Relaxed structures from a DFT study of self-trapped holes (a peroxide at charge +2) in amorphous Ga-Zn oxide (Ga:Zn = 1:1)

They can include metastable forms and reference structures, such as a clean host or a free molecule. Learned potentials proposed many of the starting structures, and made any amorphous part.

A periodic cell (Ga36O90Zn36, charge +2), relaxed in r2SCAN:
162
Lattice="12.6629 0 0 0 12.6629 0 0 0 12.6629" pbc="T T T"
O 0.712 6.866 0.006
Ga 1.377 5.157 0.105
O 12.022 12.029 0.066
Ga 0.603 10.656 0.251
O 6.569 1.531 0.408
Zn 7.668 12.453 0.418
Zn 2.28 0.545 0.499
O 9.289 0.837 0.464
O 3.534 2.025 0.522
Ga 3.596 9.979 0.498
O 2.32 11.269 0.455
Ga 12.283 7.892 1.066
Ga 10.895 0.397 1.179
O 11.919 1.952 1.304
O 8.079 3.719 1.274
O 0.549 4.19 1.489
Ga 7.033 6.328 1.541
O 8.901 6.363 1.458
Ga 9.613 4.596 1.62
O 0.483 9.442 1.618
Ga 7.701 9.498 1.583
O 7.092 11.203 1.745
O 4.184 6.529 1.926
O 6.565 8.111 2.062
Zn 6.897 2.558 2.188
O 3.796 9.399 2.198
O 1.439 0.644 2.257
Ga 3.843 2.231 2.334
O 5.175 3.442 2.42
O 11.622 6.955 2.444
Ga 0.705 2.397 2.499
O 9.317 9.188 2.512
O 10.492 12.225 2.747
Ga 4.871 8.037 2.794
O 4.328 0.509 2.895
Ga 4.625 5.08 3.017
Zn 12.352 5.226 2.952
Zn 1.877 9.413 2.966
O 2.419 3.044 3.113
O 10.613 4.292 3.076
O 6.442 5.617 3.146
Zn 9.852 7.319 3.095
Zn 6.08 12.219 3.116
Ga 2.637 0 3.499
O 7.3 1.173 3.54
Ga 10.135 10.533 3.458
Zn 9.095 0.425 3.856
O 2.511 10.899 4.033
O 12.654 2.552 4.23
O 8.834 6.47 4.448
O 1.396 8.181 4.38
O 11.548 10.091 4.536
O 3.725 5.296 4.584
Ga 7.525 5.272 4.606
O 4.808 8.236 4.639
O 5.946 10.99 4.588
O 8.883 11.265 4.628
Zn 10.186 3.32 4.694
O 0.689 5.314 4.727
O 8.129 3.56 4.754
Zn 1.667 3.516 4.863
Zn 2.345 6.602 4.941
Zn 4.239 10.217 4.858
Ga 12.463 8.607 5.129
O 2.372 0.663 5.195
Ga 7.014 2.152 5.167
Zn 12.309 1.064 5.279
O 10.242 1.367 5.29
O 11.151 7.332 5.33
Ga 7.47 10.543 5.519
O 5.33 2.658 5.561
Zn 1.839 11.492 5.841
Ga 11.969 5.757 5.86
Ga 6.067 7.701 5.902
O 7.655 8.695 5.878
Zn 3.889 1.445 6.009
Zn 9.243 7.51 5.993
Zn 4.444 4.334 6.088
O 6.454 5.867 6.059
O 10.832 4.386 6.264
O 0.119 12.226 6.337
O 7.63 0.938 6.423
Zn 11.384 10.822 6.386
O 2.708 3.247 6.481
O 3.285 10.407 6.602
Ga 9.433 0.664 6.822
O 2.761 6.922 6.875
O 12.534 9.258 6.938
O 4.637 0.186 7.283
O 7.209 11.075 7.265
O 9.988 11.642 7.304
O 12.547 6.32 7.543
Zn 3.342 8.631 7.454
O 5.405 8.206 7.584
Ga 6.428 0.044 7.656
O 8.326 3.804 7.827
Ga 9.857 4.758 7.758
Zn 6.962 5.109 7.841
O 9.372 6.589 7.761
O 5.053 4.232 8.032
Zn 0.617 0.124 8.129
O 0.321 2.132 8.146
Ga 1.898 3.026 8.082
Ga 1.703 6.26 8.152
Ga 3.798 11.324 8.182
Ga 12.343 8.061 8.302
Zn 6.643 9.608 8.365
O 9.706 1.308 8.573
O 4.222 5.17 8.848
O 2.385 12.364 8.821
O 6.597 1.283 9.039
O 1.618 4.647 8.984
Zn 5.283 6.82 8.96
Zn 5.139 2.469 9.092
O 3.215 9.644 9.112
O 5.439 11.091 9.147
Zn 11.357 2.058 9.22
Zn 8.171 2.377 9.155
Zn 10.201 11.886 9.184
Ga 9.227 7.506 9.348
O 3.139 2.468 9.392
O 10.74 4.362 9.417
O 1.14 7.546 9.39
O 10.936 8.374 9.454
O 12.027 12.472 9.536
O 6.94 5.962 9.585
O 7.862 8.732 9.664
Zn 12.58 4.591 9.811
Ga 2.796 0.811 10.192
Zn 3.393 4.238 10.481
Ga 4.038 9.164 10.62
O 5.038 7.65 10.68
O 10.044 10.776 10.71
Ga 5.615 11.789 10.832
O 8.271 3.49 10.877
O 9.292 6.488 10.922
O 4.457 0.557 11.024
O 5.219 3.36 10.956
Ga 9.678 4.691 10.957
Ga 11.271 9.48 10.982
Zn 6.615 4.706 11.069
Zn 8.269 10.186 11.059
Ga 12.377 0.391 11.209
O 11.404 1.971 11.193
Zn 6.931 7.562 11.183
Zn 1.351 8.041 11.24
O 0.393 9.794 11.28
O 7.342 11.832 11.277
O 1.476 0.864 11.426
O 0.49 4.095 11.525
O 4.816 10.4 11.819
O 3.038 5.281 12.016
O 3.053 8.493 12.125
Ga 5.053 1.971 12.167
Zn 8.397 2.395 12.495
O 6.325 6.092 12.518
Zn 4.263 6.68 12.524
O 10.992 8.522 12.544
O 7.954 8.842 12.479
Ga 11.941 3.166 12.567
O 10.491 4.37 12.605
Zn 9.423 7.5 12.629

A periodic cell (Ga36O90Zn36, charge +2), relaxed in HSE06:
162
Lattice="12.6629 0 0 0 12.6629 0 0 0 12.6629" pbc="T T T"
O 0.723 6.867 0.016
Ga 1.375 5.157 0.107
O 12.027 12.032 0.067
Ga 0.594 10.652 0.255
O 9.301 0.822 0.442
O 6.573 1.534 0.4
Zn 7.668 12.454 0.408
Zn 2.298 0.534 0.491
O 3.553 2.015 0.515
Ga 3.58 9.968 0.492
O 2.309 11.256 0.457
Ga 12.284 7.886 1.066
Ga 10.896 0.396 1.176
O 11.926 1.946 1.302
O 8.097 3.699 1.282
O 0.55 4.184 1.485
Ga 7.026 6.342 1.54
O 8.891 6.356 1.457
Ga 9.611 4.597 1.622
O 0.478 9.436 1.616
Ga 7.705 9.502 1.582
O 7.101 11.204 1.742
O 4.202 6.53 1.931
O 6.566 8.119 2.061
O 1.46 0.648 2.247
Zn 6.885 2.562 2.181
O 3.785 9.381 2.184
Ga 3.84 2.233 2.324
O 5.166 3.445 2.429
O 11.616 6.945 2.432
Ga 0.711 2.386 2.496
O 9.317 9.197 2.511
O 10.485 12.224 2.742
Ga 4.874 8.042 2.792
O 4.331 0.514 2.879
Ga 4.631 5.084 3.023
Zn 12.345 5.217 2.95
Zn 1.871 9.407 2.972
O 2.419 3.043 3.1
O 10.603 4.288 3.079
O 6.447 5.612 3.137
Zn 9.848 7.323 3.086
Zn 6.086 12.221 3.115
O 7.303 1.184 3.543
Ga 10.132 10.538 3.459
Ga 2.651 12.661 3.486
Zn 9.093 0.421 3.863
O 2.523 10.901 4.021
O 0.007 2.531 4.221
O 8.827 6.484 4.445
O 1.378 8.179 4.385
O 11.538 10.087 4.537
O 3.732 5.304 4.585
Ga 7.521 5.288 4.603
O 4.829 8.248 4.631
O 5.95 11.006 4.598
O 8.879 11.263 4.626
Zn 10.155 3.342 4.71
O 0.678 5.305 4.733
O 8.112 3.576 4.766
Zn 1.662 3.5 4.856
Zn 4.247 10.223 4.862
Zn 2.326 6.591 4.953
Ga 12.45 8.607 5.135
O 2.395 0.657 5.176
Ga 7.013 2.157 5.165
Zn 12.277 1.059 5.274
O 10.232 1.373 5.295
O 11.149 7.329 5.332
Ga 7.469 10.553 5.527
O 5.334 2.65 5.569
Zn 1.851 11.503 5.824
Ga 11.964 5.759 5.862
Ga 6.072 7.712 5.904
O 7.652 8.709 5.891
Zn 3.898 1.431 6.014
Zn 9.237 7.506 5.999
Zn 4.425 4.312 6.085
O 6.471 5.888 6.058
O 10.826 4.396 6.272
O 0.132 12.232 6.337
O 7.635 0.945 6.418
Zn 11.398 10.829 6.387
O 2.698 3.234 6.481
O 3.288 10.413 6.603
Ga 9.431 0.664 6.826
O 2.74 6.929 6.883
O 12.515 9.247 6.942
O 4.643 0.177 7.294
O 7.206 11.089 7.27
O 9.997 11.65 7.302
Zn 3.342 8.638 7.449
O 12.538 6.324 7.541
Ga 6.432 0.058 7.645
O 5.401 8.206 7.58
O 8.337 3.816 7.838
Ga 9.864 4.766 7.771
Zn 6.965 5.107 7.834
O 9.374 6.591 7.769
O 5.044 4.249 8.04
Zn 0.623 0.128 8.134
Ga 1.9 3.03 8.086
O 0.331 2.135 8.16
Ga 1.684 6.267 8.152
Ga 3.797 11.317 8.185
Ga 12.328 8.056 8.304
Zn 6.643 9.609 8.36
O 9.708 1.309 8.569
O 4.237 5.164 8.84
O 2.394 12.366 8.821
O 6.601 1.292 9.023
O 1.616 4.653 8.97
Zn 5.284 6.827 8.967
Zn 5.143 2.478 9.096
O 3.203 9.637 9.113
Zn 11.365 2.032 9.228
Zn 8.179 2.381 9.154
O 5.422 11.063 9.159
Zn 10.212 11.887 9.184
O 3.139 2.47 9.391
O 10.745 4.377 9.425
O 1.118 7.54 9.391
Ga 9.22 7.5 9.355
O 10.93 8.362 9.461
O 12.028 12.493 9.546
O 6.934 5.963 9.579
O 7.864 8.729 9.662
Zn 12.587 4.596 9.819
Ga 2.804 0.814 10.186
Zn 3.404 4.24 10.482
Ga 4.038 9.173 10.614
O 5.04 7.666 10.679
O 10.047 10.759 10.697
Ga 5.606 11.779 10.83
O 8.281 3.492 10.881
O 9.284 6.481 10.923
O 4.467 0.56 11.01
O 5.226 3.361 10.957
Ga 9.685 4.689 10.961
Ga 11.265 9.466 10.986
Zn 6.627 4.71 11.069
Zn 8.273 10.181 11.056
Ga 12.39 0.397 11.219
O 11.427 1.977 11.2
Zn 6.927 7.566 11.184
Zn 1.345 8.043 11.241
O 0.379 9.79 11.289
O 7.327 11.814 11.279
O 1.491 0.851 11.421
O 0.482 4.107 11.534
O 4.793 10.408 11.82
O 3.035 5.274 12.022
O 3.053 8.492 12.11
Ga 5.062 1.967 12.157
Zn 8.408 2.392 12.501
O 6.327 6.096 12.521
Zn 4.256 6.676 12.526
O 10.995 8.502 12.54
O 7.958 8.841 12.483
Ga 11.945 3.171 12.577
O 10.489 4.364 12.61
Zn 9.42 7.493 12.628

A periodic cell (Ga36O90Zn36, charge +1, net moment 1 μB), relaxed in r2SCAN:
162
Lattice="12.6629 0 0 0 12.6629 0 0 0 12.6629" pbc="T T T"
Zn 4.14 6.556 0.025
Ga 1.277 5.22 0.094
O 12.019 12.061 0.062
O 0.96 7.026 0.216
Ga 0.569 10.686 0.321
O 6.538 1.545 0.398
Ga 3.624 9.944 0.44
Zn 7.66 12.468 0.396
Zn 2.32 0.496 0.473
O 9.257 0.888 0.481
O 3.521 2.014 0.543
O 2.313 11.209 0.506
Ga 12.297 7.918 1.116
Ga 10.875 0.419 1.163
O 11.903 1.967 1.235
O 7.946 3.786 1.28
O 0.443 4.188 1.424
O 8.851 6.369 1.403
Ga 6.981 6.334 1.489
Ga 7.707 9.504 1.546
Ga 9.531 4.589 1.619
O 0.375 9.514 1.717
O 7.083 11.207 1.718
O 4.151 6.503 2.015
O 6.544 8.125 2.013
O 3.753 9.338 2.129
O 1.424 0.628 2.21
Zn 6.852 2.543 2.208
Ga 3.795 2.24 2.351
O 11.573 6.913 2.417
Ga 0.654 2.373 2.451
O 5.136 3.441 2.458
O 9.316 9.201 2.496
O 10.484 12.216 2.733
Ga 4.869 8.043 2.787
O 4.308 0.513 2.901
O 10.554 4.232 3.045
Zn 12.28 5.192 3.002
Zn 9.802 7.329 3.038
Zn 1.877 9.375 2.952
O 2.346 3.059 3.085
Ga 4.627 5.072 3.101
O 6.44 5.639 3.133
Zn 6.074 12.213 3.111
O 7.293 1.157 3.543
Ga 10.135 10.527 3.481
Ga 2.61 12.632 3.454
Zn 9.091 0.411 3.862
O 2.52 10.872 3.998
O 12.595 2.501 4.186
O 1.38 8.117 4.331
O 8.897 6.409 4.413
Ga 7.538 5.264 4.588
O 4.814 8.257 4.606
O 11.499 10.018 4.596
O 5.965 10.988 4.582
O 8.881 11.266 4.644
Zn 10.154 3.302 4.698
O 3.722 5.28 4.665
O 8.095 3.533 4.753
O 0.634 5.253 4.791
Zn 1.595 3.44 4.866
Zn 4.256 10.235 4.859
Zn 2.278 6.537 5.013
O 2.298 0.647 5.134
Ga 12.477 8.548 5.143
Ga 7.004 2.111 5.192
Zn 12.267 1.03 5.276
O 10.21 1.341 5.309
O 5.28 2.604 5.44
O 11.206 7.258 5.413
Ga 7.475 10.522 5.548
Ga 6.105 7.71 5.839
O 7.706 8.668 5.761
Zn 1.788 11.473 5.79
Zn 3.824 1.41 5.976
Ga 11.984 5.689 6.029
O 6.505 5.891 6.028
Zn 9.275 7.468 5.967
Zn 4.413 4.244 6.112
O 10.784 4.321 6.274
O 0.08 12.179 6.324
O 7.612 0.904 6.464
O 2.67 3.152 6.453
Zn 11.386 10.737 6.462
O 3.253 10.441 6.556
Ga 9.427 0.636 6.857
O 2.504 7.022 6.92
O 12.618 9.188 6.953
O 4.627 0.171 7.196
O 7.163 10.995 7.3
O 5.358 8.239 7.441
Zn 3.332 8.669 7.373
O 9.994 11.618 7.35
O 9.324 6.568 7.744
Ga 6.385 12.637 7.694
O 8.262 3.796 7.838
Ga 9.798 4.747 7.752
Zn 6.861 5.073 7.848
O 12.289 6.163 7.799
O 5.136 4.103 7.881
Zn 0.565 0.114 8.118
O 0.262 2.088 8.07
Ga 1.835 3.001 8.067
Ga 3.748 11.361 8.137
Ga 12.506 7.941 8.294
Ga 2.276 6.251 8.537
Zn 6.595 9.546 8.508
O 9.728 1.311 8.6
O 2.372 12.428 8.774
O 1.59 4.595 8.925
Zn 5.306 6.956 8.935
Zn 5.133 2.529 9.05
O 6.551 1.258 9.061
Zn 8.14 2.345 9.14
O 3.15 9.681 9.066
O 5.383 11.22 9.121
Zn 11.346 2.259 9.204
Zn 10.246 11.903 9.231
Ga 9.412 7.545 9.294
O 3.124 2.498 9.368
O 10.684 4.297 9.392
O 3.825 5.935 9.465
O 1.153 7.384 9.535
O 11.107 8.368 9.456
Zn 12.514 5.091 9.601
O 6.854 5.976 9.59
O 8.149 8.816 9.567
O 12.098 12.339 9.576
O 5.665 8.468 10.125
Ga 2.8 0.849 10.161
Zn 3.348 4.29 10.487
Ga 4.152 9.326 10.511
O 10.128 10.787 10.773
Ga 5.641 11.903 10.8
O 5.167 3.402 10.941
O 8.196 3.499 10.862
Ga 9.638 4.669 10.917
O 9.304 6.482 10.866
O 4.451 0.633 11.012
Zn 6.549 4.735 11.05
Ga 11.362 9.48 10.97
Zn 8.33 10.191 11.006
Zn 7.047 7.578 11.11
Ga 12.402 0.41 11.188
O 11.485 2.01 11.152
Zn 1.482 8.076 11.3
O 7.368 11.826 11.254
O 1.505 0.866 11.423
O 0.197 4.487 11.434
O 0.476 9.78 11.362
O 4.733 10.583 11.794
O 3.35 8.377 11.982
Ga 5.02 2.025 12.167
O 2.996 5.108 12.189
Zn 8.351 2.449 12.51
Ga 11.919 3.258 12.514
O 6.199 6.198 12.457
O 11.061 8.448 12.498
O 8.008 8.851 12.458
O 10.34 4.281 12.601
Zn 9.458 7.49 12.585

A periodic cell (Ga36O90Zn36, charge +1, net moment 1 μB), relaxed in HSE06:
162
Lattice="12.6629 0 0 0 12.6629 0 0 0 12.6629" pbc="T T T"
Zn 4.136 6.565 0.025
Ga 1.279 5.22 0.09
O 12.024 12.062 0.065
O 0.958 7.021 0.208
Ga 0.557 10.677 0.313
O 6.541 1.544 0.4
Ga 3.605 9.938 0.432
Zn 7.662 12.466 0.392
Zn 2.326 0.484 0.476
O 9.272 0.87 0.458
O 3.537 1.999 0.54
O 2.297 11.197 0.502
Ga 12.297 7.912 1.105
Ga 10.877 0.418 1.164
O 11.912 1.96 1.239
O 7.97 3.758 1.288
O 0.45 4.181 1.417
O 8.843 6.36 1.401
Ga 6.978 6.356 1.488
Ga 7.714 9.507 1.548
Ga 9.533 4.588 1.619
O 0.37 9.505 1.704
O 7.095 11.206 1.722
O 4.167 6.514 2.01
O 6.545 8.136 2.017
O 3.745 9.33 2.116
O 1.446 0.633 2.214
Zn 6.843 2.547 2.209
Ga 3.792 2.241 2.344
O 11.57 6.905 2.397
Ga 0.661 2.363 2.455
O 5.126 3.444 2.476
O 9.316 9.206 2.497
O 10.476 12.215 2.73
Ga 4.869 8.056 2.782
O 4.315 0.521 2.893
O 10.55 4.234 3.045
Zn 12.278 5.187 2.991
Zn 9.806 7.327 3.031
Zn 1.867 9.385 2.953
O 2.348 3.06 3.077
Ga 4.629 5.084 3.092
O 6.443 5.636 3.119
Zn 6.086 12.216 3.116
Ga 10.131 10.53 3.479
Ga 2.628 12.636 3.455
O 7.298 1.167 3.553
Zn 9.091 0.405 3.876
O 2.531 10.878 3.991
O 12.615 2.486 4.186
O 1.359 8.129 4.329
O 8.882 6.426 4.408
O 3.724 5.312 4.648
Ga 7.532 5.279 4.58
O 4.831 8.274 4.597
O 11.492 10.022 4.592
O 5.968 11.009 4.602
O 8.877 11.258 4.644
Zn 10.131 3.322 4.707
O 8.083 3.55 4.756
O 0.628 5.256 4.79
Zn 1.593 3.44 4.859
Zn 4.262 10.241 4.865
Zn 2.258 6.547 5.015
O 2.333 0.645 5.133
Ga 12.464 8.555 5.146
Ga 7.014 2.118 5.197
Zn 12.245 1.031 5.285
O 10.206 1.349 5.315
O 11.198 7.262 5.403
O 5.307 2.602 5.499
Ga 7.475 10.529 5.558
Ga 6.099 7.724 5.843
O 7.698 8.678 5.777
Zn 1.803 11.486 5.78
Zn 3.847 1.401 5.989
Ga 11.98 5.7 6.019
O 6.51 5.909 6.025
Zn 9.265 7.463 5.972
Zn 4.384 4.234 6.077
O 10.79 4.331 6.27
O 0.094 12.182 6.325
O 7.627 0.906 6.46
O 2.67 3.159 6.454
Zn 11.394 10.747 6.458
O 3.262 10.454 6.562
Ga 9.435 0.641 6.866
O 2.46 7.047 6.919
O 12.597 9.181 6.955
O 4.637 0.18 7.238
O 7.159 10.999 7.308
O 10.002 11.627 7.349
O 5.346 8.235 7.442
Zn 3.322 8.678 7.378
Ga 6.402 12.644 7.684
O 8.291 3.804 7.837
Ga 9.828 4.747 7.761
Zn 6.946 5.139 7.832
O 12.246 6.172 7.79
O 9.301 6.557 7.752
O 5.21 4.036 7.858
Zn 0.569 0.104 8.129
O 0.273 2.074 8.071
Ga 1.829 3 8.063
Ga 3.748 11.36 8.147
Ga 12.489 7.936 8.292
Ga 2.255 6.239 8.518
Zn 6.581 9.537 8.507
O 9.744 1.313 8.6
O 2.38 12.434 8.781
O 1.543 4.595 8.879
Zn 5.28 6.95 8.95
O 6.586 1.237 9.059
Zn 8.156 2.354 9.133
Zn 5.129 2.457 9.106
O 3.128 9.682 9.07
O 5.365 11.184 9.139
Zn 11.362 2.251 9.214
Zn 10.257 11.911 9.233
Ga 9.4 7.537 9.299
O 3.12 2.509 9.368
O 10.694 4.297 9.402
O 3.817 5.864 9.367
O 1.129 7.358 9.53
O 11.091 8.357 9.454
Zn 12.512 5.113 9.616
O 6.837 5.976 9.591
O 8.132 8.798 9.575
O 12.101 12.352 9.591
O 5.636 8.457 10.135
Ga 2.799 0.858 10.162
Zn 3.371 4.304 10.486
Ga 4.146 9.35 10.504
O 10.125 10.768 10.757
Ga 5.637 11.896 10.797
O 5.178 3.397 10.949
O 8.209 3.498 10.868
Ga 9.649 4.661 10.923
O 9.305 6.469 10.863
O 4.47 0.651 10.981
Zn 6.566 4.733 11.05
Ga 11.352 9.465 10.967
Zn 8.332 10.18 11.011
Zn 7.031 7.582 11.105
Ga 12.412 0.415 11.201
O 11.511 2.016 11.162
Zn 1.477 8.074 11.288
O 7.351 11.803 11.265
O 1.517 0.859 11.426
O 0.198 4.49 11.442
O 0.459 9.771 11.36
O 4.704 10.602 11.795
O 3.342 8.387 11.969
Ga 5.03 2.018 12.17
O 2.995 5.119 12.183
Zn 8.362 2.441 12.516
Ga 11.929 3.262 12.526
O 6.203 6.199 12.462
O 11.059 8.433 12.491
O 8.008 8.844 12.466
O 10.347 4.279 12.606
Zn 9.453 7.48 12.58
